Relaxed structures from a DFT study of atomic F adsorbed on AlN(10-10), with one NH2 on each top Al and one H on each top N

They can include metastable forms and reference structures, such as a clean host or a free molecule. Learned potentials proposed many of the starting structures, and made any amorphous part.

A slab (Al48FH36N60, net moment 1 μB), relaxed in r2SCAN+rVV10 with the first 72 atoms held:
145
Lattice="10.556 0 0 -4.6852 8.7729 0 0 0 31" pbc="T T F"
H 1.182 0.505 5
H 3.92 1.971 5
H 6.657 3.428 5
H -1.161 4.895 5
H 1.577 6.352 5
H 4.315 7.818 5
H 2.739 0.37 5.476
H 5.476 1.83 5.475
H 8.215 3.294 5.476
H 0.396 4.754 5.475
H 3.135 6.218 5.476
H 5.872 7.679 5.476
N 1.778 0.233 5.77
N 4.515 1.695 5.77
N 7.253 3.156 5.771
N -0.566 4.62 5.77
N 2.173 6.081 5.771
N 4.91 7.544 5.77
H 8.093 1.277 6.665
H 0.274 2.738 6.665
H 3.012 4.201 6.665
H 5.75 5.662 6.665
H -2.068 7.125 6.665
H 0.67 8.586 6.665
Al 1.391 0.721 7.49
Al 4.128 2.183 7.49
Al 6.866 3.645 7.49
Al -0.952 5.107 7.49
Al 1.786 6.569 7.49
Al 4.524 8.031 7.49
N 8.298 0.921 7.607
N 0.48 2.384 7.607
N 3.218 3.846 7.607
N 5.955 5.308 7.607
N -1.863 6.77 7.607
N 0.875 8.232 7.607
N 3.023 0.95 8.423
N 5.761 2.412 8.423
N -2.057 3.875 8.423
N 0.681 5.337 8.423
N 3.418 6.799 8.423
N -4.4 8.261 8.423
Al 6.633 0.752 8.457
Al 9.371 2.214 8.457
Al 1.553 3.676 8.457
Al 4.29 5.138 8.457
Al 7.028 6.6 8.457
Al -0.79 8.062 8.457
Al 0.003 0.001 10.213
N 6.924 0.212 10.232
Al 2.741 1.463 10.213
N -0.894 1.674 10.232
Al 5.479 2.925 10.213
N 1.843 3.136 10.232
Al -2.339 4.387 10.213
N 4.581 4.598 10.232
Al 0.398 5.849 10.213
N -3.237 6.06 10.232
Al 3.136 7.311 10.213
N -0.499 7.522 10.232
Al 5.278 0.001 11.131
N 1.648 0.213 11.116
Al 8.016 1.463 11.131
N 4.386 1.676 11.116
Al 0.198 2.925 11.131
N 7.124 3.138 11.116
Al 2.936 4.387 11.131
N -0.695 4.6 11.116
Al 5.673 5.849 11.131
N 2.043 6.062 11.116
Al -2.145 7.311 11.131
N 4.781 7.524 11.116
Al 1.372 0.734 12.897
N 8.294 0.945 12.919
Al 4.107 2.196 12.904
N 0.479 2.41 12.918
Al 6.844 3.659 12.905
N 3.22 3.871 12.929
Al -0.979 5.12 12.905
N 5.948 5.328 12.924
Al 1.767 6.577 12.904
N -1.874 6.792 12.925
Al 4.505 8.042 12.903
N 0.871 8.252 12.919
Al 6.648 0.73 13.815
N 3.016 0.945 13.803
Al -1.171 2.205 13.816
N 5.749 2.405 13.806
Al 1.57 3.657 13.821
N 8.484 3.875 13.804
Al 4.319 5.114 13.848
N 0.673 5.327 13.798
Al 7.032 6.576 13.844
N 3.416 6.782 13.8
Al -0.778 8.039 13.819
N -4.4 8.258 13.782
Al 0.017 0.033 15.546
N 6.933 0.2 15.6
Al 2.727 1.483 15.573
N -0.871 1.681 15.594
Al 5.471 2.945 15.58
N 1.852 3.143 15.62
Al 8.167 4.426 15.585
Al 0.371 5.861 15.568
N 7.267 6.074 15.639
Al 3.133 7.323 15.565
N -0.497 7.523 15.609
N 4.588 4.601 15.666
N 1.67 0.194 16.422
N 4.398 1.641 16.42
N 7.143 3.071 16.395
N -0.704 4.573 16.412
N 2.042 6.031 16.428
N 4.808 7.558 16.389
Al 8.053 1.43 16.51
Al 0.203 2.92 16.534
Al 2.947 4.375 16.546
Al -2.139 7.275 16.54
Al 0.618 8.743 16.521
Al 5.605 5.842 16.731
H 7.002 3.446 17.336
H -0.908 4.986 17.335
H 1.787 6.429 17.343
H 4.563 7.954 17.303
H 1.45 0.506 17.373
H 4.205 1.928 17.381
F 6.502 5.085 18.031
N -1.778 6.764 18.242
N 1.011 8.26 18.247
N 8.396 0.949 18.254
N 0.523 2.438 18.274
N 3.259 3.82 18.308
N 4.295 5.994 18.424
H 9.362 1.092 18.539
H 1.477 2.422 18.608
H 3.466 6.553 18.618
H 1.941 8.526 18.558
H 4.186 3.657 18.678
H -2.45 6.294 18.828
H -0.941 6.987 18.754
H 7.817 1.317 18.998
H -0.062 2.777 19.026
H 0.372 8.43 19.012
H 2.635 4.024 19.076
H 4.715 5.745 19.315

A slab (Al48FH36N60, net moment 1 μB), relaxed in r2SCAN+rVV10 with the first 72 atoms held:
145
Lattice="10.556 0 0 -4.6852 8.7729 0 0 0 31" pbc="T T F"
H 1.182 0.505 5
H 3.92 1.971 5
H 6.657 3.428 5
H -1.161 4.895 5
H 1.577 6.352 5
H 4.315 7.818 5
H 2.739 0.37 5.476
H 5.476 1.83 5.475
H 8.215 3.294 5.476
H 0.396 4.754 5.475
H 3.135 6.218 5.476
H 5.872 7.679 5.476
N 1.778 0.233 5.77
N 4.515 1.695 5.77
N 7.253 3.156 5.771
N -0.566 4.62 5.77
N 2.173 6.081 5.771
N 4.91 7.544 5.77
H 8.093 1.277 6.665
H 0.274 2.738 6.665
H 3.012 4.201 6.665
H 5.75 5.662 6.665
H -2.068 7.125 6.665
H 0.67 8.586 6.665
Al 1.391 0.721 7.49
Al 4.128 2.183 7.49
Al 6.866 3.645 7.49
Al -0.952 5.107 7.49
Al 1.786 6.569 7.49
Al 4.524 8.031 7.49
N 8.298 0.921 7.607
N 0.48 2.384 7.607
N 3.218 3.846 7.607
N 5.955 5.308 7.607
N -1.863 6.77 7.607
N 0.875 8.232 7.607
N 3.023 0.95 8.423
N 5.761 2.412 8.423
N -2.057 3.875 8.423
N 0.681 5.337 8.423
N 3.418 6.799 8.423
N -4.4 8.261 8.423
Al 6.633 0.752 8.457
Al 9.371 2.214 8.457
Al 1.553 3.676 8.457
Al 4.29 5.138 8.457
Al 7.028 6.6 8.457
Al -0.79 8.062 8.457
Al 0.003 0.001 10.213
N 6.924 0.212 10.232
Al 2.741 1.463 10.213
N -0.894 1.674 10.232
Al 5.479 2.925 10.213
N 1.843 3.136 10.232
Al -2.339 4.387 10.213
N 4.581 4.598 10.232
Al 0.398 5.849 10.213
N -3.237 6.06 10.232
Al 3.136 7.311 10.213
N -0.499 7.522 10.232
Al 5.278 0.001 11.131
N 1.648 0.213 11.116
Al 8.016 1.463 11.131
N 4.386 1.676 11.116
Al 0.198 2.925 11.131
N 7.124 3.138 11.116
Al 2.936 4.387 11.131
N -0.695 4.6 11.116
Al 5.673 5.849 11.131
N 2.043 6.062 11.116
Al -2.145 7.311 11.131
N 4.781 7.524 11.116
Al 1.373 0.735 12.904
N 8.291 0.942 12.92
Al 4.11 2.195 12.911
N 0.481 2.409 12.92
Al 6.843 3.653 12.906
N 3.216 3.87 12.924
Al -0.971 5.118 12.905
N 5.949 5.326 12.915
Al 1.764 6.579 12.91
N -1.863 6.793 12.916
Al 4.5 8.041 12.904
N 0.869 8.255 12.924
Al 6.644 0.734 13.826
N 3.018 0.942 13.807
Al -1.169 2.195 13.814
N 5.753 2.411 13.82
Al 1.57 3.663 13.828
N -2.065 3.865 13.79
Al 4.31 5.115 13.828
N 0.668 5.335 13.815
Al -3.511 6.576 13.798
N 3.413 6.788 13.804
Al -0.776 8.04 13.826
N -4.404 8.251 13.795
Al -0.016 0.03 15.563
N 6.915 0.212 15.612
Al 2.735 1.493 15.58
N -0.884 1.678 15.597
Al 5.477 2.943 15.61
N 1.865 3.149 15.615
Al 8.209 4.39 15.569
N 4.605 4.609 15.631
Al 0.376 5.867 15.604
N -3.232 6.053 15.579
Al 3.112 7.331 15.578
N -0.521 7.524 15.63
N 1.649 0.206 16.422
N 4.395 1.649 16.44
N 7.143 3.109 16.434
N -0.692 4.575 16.415
N 2.053 6.036 16.422
N 4.786 7.513 16.418
Al 8.04 1.435 16.534
Al 0.22 2.914 16.53
Al 5.701 5.871 16.505
Al -2.176 7.302 16.503
Al 2.961 4.386 16.557
Al 0.603 8.746 16.557
H 1.835 6.436 17.349
H 1.41 0.557 17.358
H 4.187 1.992 17.387
H 7.21 3.418 17.418
H -0.967 4.702 17.405
H 4.555 7.887 17.352
N 8.381 0.865 18.241
N 0.903 8.142 18.24
N 0.537 2.435 18.264
N 3.365 3.913 18.28
N 6.133 5.648 18.304
N -2.207 6.869 18.311
H 9.32 1.116 18.545
H 1.476 2.552 18.625
H 4.309 4.08 18.611
F -2.2 4.229 18.725
H 6.865 5.005 18.661
H -2.028 5.921 18.685
H 1.734 8.392 18.759
H -0.112 2.814 18.948
H 0.171 7.864 18.877
H 7.771 1.224 18.967
H 2.741 4.155 19.039
H 5.669 6.136 19.061
H -2.407 7.527 19.055

A slab (Al48FH36N60, net moment 1 μB), relaxed in r2SCAN+rVV10 with the first 72 atoms held:
145
Lattice="10.556 0 0 -4.6852 8.7729 0 0 0 31" pbc="T T F"
H 1.182 0.505 5
H 3.92 1.971 5
H 6.657 3.428 5
H -1.161 4.895 5
H 1.577 6.352 5
H 4.315 7.818 5
H 2.739 0.37 5.476
H 5.476 1.83 5.475
H 8.215 3.294 5.476
H 0.396 4.754 5.475
H 3.135 6.218 5.476
H 5.872 7.679 5.476
N 1.778 0.233 5.77
N 4.515 1.695 5.77
N 7.253 3.156 5.771
N -0.566 4.62 5.77
N 2.173 6.081 5.771
N 4.91 7.544 5.77
H 8.093 1.277 6.665
H 0.274 2.738 6.665
H 3.012 4.201 6.665
H 5.75 5.662 6.665
H -2.068 7.125 6.665
H 0.67 8.586 6.665
Al 1.391 0.721 7.49
Al 4.128 2.183 7.49
Al 6.866 3.645 7.49
Al -0.952 5.107 7.49
Al 1.786 6.569 7.49
Al 4.524 8.031 7.49
N 8.298 0.921 7.607
N 0.48 2.384 7.607
N 3.218 3.846 7.607
N 5.955 5.308 7.607
N -1.863 6.77 7.607
N 0.875 8.232 7.607
N 3.023 0.95 8.423
N 5.761 2.412 8.423
N -2.057 3.875 8.423
N 0.681 5.337 8.423
N 3.418 6.799 8.423
N -4.4 8.261 8.423
Al 6.633 0.752 8.457
Al 9.371 2.214 8.457
Al 1.553 3.676 8.457
Al 4.29 5.138 8.457
Al 7.028 6.6 8.457
Al -0.79 8.062 8.457
Al 0.003 0.001 10.213
N 6.924 0.212 10.232
Al 2.741 1.463 10.213
N -0.894 1.674 10.232
Al 5.479 2.925 10.213
N 1.843 3.136 10.232
Al -2.339 4.387 10.213
N 4.581 4.598 10.232
Al 0.398 5.849 10.213
N -3.237 6.06 10.232
Al 3.136 7.311 10.213
N -0.499 7.522 10.232
Al 5.278 0.001 11.131
N 1.648 0.213 11.116
Al 8.016 1.463 11.131
N 4.386 1.676 11.116
Al 0.198 2.925 11.131
N 7.124 3.138 11.116
Al 2.936 4.387 11.131
N -0.695 4.6 11.116
Al 5.673 5.849 11.131
N 2.043 6.062 11.116
Al -2.145 7.311 11.131
N 4.781 7.524 11.116
Al 1.372 0.731 12.905
N 8.291 0.94 12.915
Al 4.106 2.192 12.91
N 0.48 2.407 12.916
Al 6.843 3.655 12.904
N 3.212 3.868 12.924
Al -0.97 5.121 12.904
N 5.948 5.328 12.92
Al 1.767 6.582 12.91
N -1.862 6.796 12.92
Al 4.501 8.04 12.905
N 0.873 8.256 12.924
Al 6.652 0.728 13.828
N 3.01 0.948 13.815
Al -1.169 2.19 13.798
N 5.756 2.402 13.804
Al 1.567 3.653 13.826
N -2.062 3.864 13.795
Al 4.302 5.12 13.826
N 0.675 5.329 13.807
Al -3.512 6.582 13.814
N 3.41 6.797 13.82
Al -0.773 8.049 13.828
N -4.408 8.252 13.79
Al 10.551 0.003 15.569
N 6.947 0.222 15.631
Al 2.718 1.48 15.605
N -0.889 1.666 15.579
Al 5.455 2.945 15.578
N 1.821 3.137 15.63
Al -2.358 4.416 15.563
N 4.573 4.599 15.612
Al 0.392 5.88 15.581
N -3.227 6.064 15.597
Al 3.134 7.329 15.61
N -0.478 7.535 15.615
N 1.65 0.188 16.417
N 4.395 1.649 16.422
N 7.129 3.126 16.418
N -0.694 4.593 16.422
N 2.052 6.035 16.441
N 4.8 7.494 16.434
Al 8.043 1.485 16.506
Al 0.167 2.916 16.503
Al 5.698 5.821 16.534
Al -2.123 7.301 16.531
Al 5.304 -0.001 16.557
Al 2.946 4.36 16.556
H 4.178 2.05 17.349
H 1.374 0.315 17.407
H 6.897 3.501 17.351
H -0.933 4.944 17.358
H 1.846 6.378 17.387
H 4.866 7.804 17.417
N 3.249 3.76 18.24
N 6.041 5.251 18.24
N 8.473 1.261 18.305
N 0.135 2.486 18.311
N -1.802 6.822 18.263
N 1.022 8.303 18.281
H 6.98 5.503 18.542
H -0.86 6.939 18.62
H 1.967 8.46 18.613
H 9.207 0.62 18.663
H 0.317 1.539 18.685
F -4.548 8.618 18.727
H 4.087 4.003 18.751
H 2.521 3.487 18.883
H 5.431 5.605 18.969
H -2.447 7.196 18.952
H 0.4 8.549 19.041
H 8.008 1.75 19.061
H -0.064 3.143 19.054

A slab (Al48FH36N60, net moment 1 μB), relaxed in r2SCAN+rVV10 with the first 72 atoms held:
145
Lattice="10.556 0 0 -4.6852 8.7729 0 0 0 31" pbc="T T F"
H 1.182 0.505 5
H 3.92 1.971 5
H 6.657 3.428 5
H -1.161 4.895 5
H 1.577 6.352 5
H 4.315 7.818 5
H 2.739 0.37 5.476
H 5.476 1.83 5.475
H 8.215 3.294 5.476
H 0.396 4.754 5.475
H 3.135 6.218 5.476
H 5.872 7.679 5.476
N 1.778 0.233 5.77
N 4.515 1.695 5.77
N 7.253 3.156 5.771
N -0.566 4.62 5.77
N 2.173 6.081 5.771
N 4.91 7.544 5.77
H 8.093 1.277 6.665
H 0.274 2.738 6.665
H 3.012 4.201 6.665
H 5.75 5.662 6.665
H -2.068 7.125 6.665
H 0.67 8.586 6.665
Al 1.391 0.721 7.49
Al 4.128 2.183 7.49
Al 6.866 3.645 7.49
Al -0.952 5.107 7.49
Al 1.786 6.569 7.49
Al 4.524 8.031 7.49
N 8.298 0.921 7.607
N 0.48 2.384 7.607
N 3.218 3.846 7.607
N 5.955 5.308 7.607
N -1.863 6.77 7.607
N 0.875 8.232 7.607
N 3.023 0.95 8.423
N 5.761 2.412 8.423
N -2.057 3.875 8.423
N 0.681 5.337 8.423
N 3.418 6.799 8.423
N -4.4 8.261 8.423
Al 6.633 0.752 8.457
Al 9.371 2.214 8.457
Al 1.553 3.676 8.457
Al 4.29 5.138 8.457
Al 7.028 6.6 8.457
Al -0.79 8.062 8.457
Al 0.003 0.001 10.213
N 6.924 0.212 10.232
Al 2.741 1.463 10.213
N -0.894 1.674 10.232
Al 5.479 2.925 10.213
N 1.843 3.136 10.232
Al -2.339 4.387 10.213
N 4.581 4.598 10.232
Al 0.398 5.849 10.213
N -3.237 6.06 10.232
Al 3.136 7.311 10.213
N -0.499 7.522 10.232
Al 5.278 0.001 11.131
N 1.648 0.213 11.116
Al 8.016 1.463 11.131
N 4.386 1.676 11.116
Al 0.198 2.925 11.131
N 7.124 3.138 11.116
Al 2.936 4.387 11.131
N -0.695 4.6 11.116
Al 5.673 5.849 11.131
N 2.043 6.062 11.116
Al -2.145 7.311 11.131
N 4.781 7.524 11.116
Al 1.366 0.732 12.904
N 8.291 0.942 12.923
Al 4.111 2.196 12.905
N 0.47 2.404 12.921
Al 6.848 3.657 12.909
N 3.218 3.87 12.921
Al -0.973 5.116 12.905
N 5.953 5.332 12.923
Al 1.768 6.581 12.905
N -1.869 6.789 12.915
Al 4.501 8.04 12.91
N 0.875 8.255 12.915
Al 6.647 0.726 13.827
N 3.015 0.941 13.794
Al 9.379 2.194 13.826
N 5.759 2.404 13.805
Al 1.567 3.658 13.817
N -2.065 3.873 13.817
Al 4.308 5.123 13.828
N 0.676 5.329 13.789
Al -3.509 6.578 13.825
N 3.407 6.795 13.819
Al -0.774 8.04 13.798
N -4.406 8.251 13.808
Al 10.535 0.022 15.58
N 6.904 0.202 15.63
Al 2.724 1.495 15.565
N 9.64 1.665 15.614
Al 5.47 2.951 15.579
N 1.84 3.139 15.602
Al -2.341 4.412 15.603
N 4.603 4.614 15.616
Al 0.395 5.854 15.567
N -3.217 6.077 15.627
Al 3.112 7.321 15.607
N -0.494 7.513 15.576
N 1.652 0.206 16.423
N 4.393 1.656 16.408
N 7.134 3.123 16.438
N -0.677 4.581 16.415
N 2.052 6.025 16.43
N 4.786 7.505 16.437
Al 0.197 2.899 16.53
Al 2.961 4.356 16.537
Al -2.117 7.334 16.504
Al 0.559 8.762 16.505
Al 8.006 1.439 16.557
Al 5.7 5.849 16.553
H 4.143 2.075 17.324
H 1.493 0.612 17.356
H 6.913 3.461 17.383
H -0.615 4.875 17.406
H 1.776 6.146 17.417
H 4.618 7.885 17.378
N 3.377 3.758 18.201
N 8.172 0.837 18.278
N 0.415 2.365 18.254
N 6.091 5.4 18.285
N -1.711 7.098 18.305
N 0.521 8.276 18.303
H 7.474 0.181 18.613
H -0.192 1.651 18.633
H 4.234 4.066 18.643
H 7.038 5.557 18.612
F 0.457 5.605 18.72
H -1.005 6.429 18.667
H 0.667 7.319 18.666
H 2.663 3.639 18.905
H 8.357 1.482 19.035
H 0.527 3.091 18.953
H 5.474 5.663 19.042
H 5.032 0.158 19.055
H -2.154 7.613 19.055
